Relaxed point defects in PtSb (P63/mmc)

Each is one defect in a periodic cell, named by the atoms that it adds and removes. Nearby atoms may have rearranged, and its site needn't be the most stable one. Unless it was free, the lattice is the bulk crystal's, which may come from another functional.

One Pt vacancy (Pt23Sb24), relaxed in r2SCAN:
47
Lattice="8.3575 0 -5.5282 -4.1787 7.2378 -5.5282 4.1787 7.2378 5.5282" pbc="T T T"
Pt 4.179 7.238 -8.419
Sb 4.188 4.83 -6.92
Sb 2.089 8.434 -6.92
Sb 6.259 8.449 -6.92
Pt 6.327 3.548 -5.52
Pt 2.089 3.619 -5.528
Pt -0.091 7.222 -5.52
Pt 4.179 7.238 -5.547
Pt 6.3 10.943 -5.52
Sb 2.08 6.043 -4.178
Sb 6.262 6.018 -4.178
Sb 4.193 9.652 -4.178
Sb 4.199 2.413 -4.135
Sb 8.357 2.387 -4.089
Sb -2.111 6.045 -4.089
Sb -0.01 9.633 -4.135
Sb 8.347 9.667 -4.135
Sb 6.291 13.281 -4.089
Pt 4.179 0 -2.764
Pt -2.089 3.619 -2.764
Pt 2.141 3.625 -2.775
Pt 6.289 3.667 -2.753
Pt 0.031 7.196 -2.753
Pt 4.179 7.238 -2.764
Pt 8.326 7.28 -2.775
Pt 2.068 10.809 -2.775
Pt 6.216 10.851 -2.753
Sb 2.067 1.194 -1.439
Sb 0.01 4.808 -1.394
Sb 4.164 4.823 -1.35
Sb 8.367 4.842 -1.394
Sb 6.277 8.432 -1.35
Sb 10.469 8.431 -1.439
Sb 2.095 8.458 -1.35
Sb 0.001 12.088 -1.439
Sb 4.159 12.063 -1.394
Pt 2.057 3.532 -0.009
Pt 6.268 3.619 0
Pt 0 7.238 0
Pt 4.179 7.238 0.019
Pt 8.449 7.254 -0.009
Pt 2.03 10.928 -0.009
Sb 2.098 6.026 1.392
Sb 6.268 6.042 1.392
Sb 4.17 9.645 1.392
Pt 2.089 3.619 2.764
Pt 4.179 7.238 2.89

One Sb vacancy (Pt24Sb23), relaxed in r2SCAN:
47
Lattice="8.3575 0 -5.5282 -4.1787 7.2378 -5.5282 4.1787 7.2378 5.5282" pbc="T T T"
Pt 6.261 3.641 -8.269
Pt 4.154 7.203 -8.314
Sb 2.129 8.474 -7.024
Sb 6.222 8.463 -7.024
Sb 4.178 4.825 -6.91
Pt 4.195 7.221 -5.552
Pt 6.275 10.879 -5.552
Pt 6.226 3.615 -5.506
Pt -4.154 7.203 -5.506
Pt 0.101 7.267 -5.539
Pt 8.282 7.311 -5.539
Sb 4.179 9.65 -4.192
Sb 4.204 2.385 -4.146
Sb 2.119 6.015 -4.146
Sb 6.304 6.023 -4.146
Sb -2.079 6.067 -4.146
Sb -0.025 9.623 -4.146
Sb 8.357 9.684 -4.146
Sb 6.257 13.305 -4.146
Pt 6.25 3.658 -2.786
Pt 0.025 7.136 -2.753
Pt 4.228 7.24 -2.777
Pt 8.433 7.311 -2.753
Pt 2.066 10.813 -2.777
Pt -2.047 10.853 -2.786
Pt 6.242 10.899 -2.777
Pt 2.112 3.613 -2.741
Sb 8.364 4.776 -1.496
Sb 4.179 4.826 -1.382
Sb 2.084 8.441 -1.382
Sb 6.274 8.441 -1.382
Sb 0.001 12.063 -1.382
Sb 4.179 12.07 -1.382
Sb 2.05 1.236 -1.268
Sb -0.006 4.776 -1.268
Sb 10.493 8.463 -1.268
Pt 6.245 3.613 -0.023
Pt 2.107 3.658 0.022
Pt 8.332 7.136 -0.011
Pt 4.129 7.24 0.013
Pt 6.291 10.813 0.013
Pt 2.116 10.899 0.013
Sb 2.053 6.023 1.382
Sb 6.239 6.015 1.382
Sb 4.179 9.65 1.428
Pt 4.163 7.221 2.788
Pt 8.257 7.267 2.775
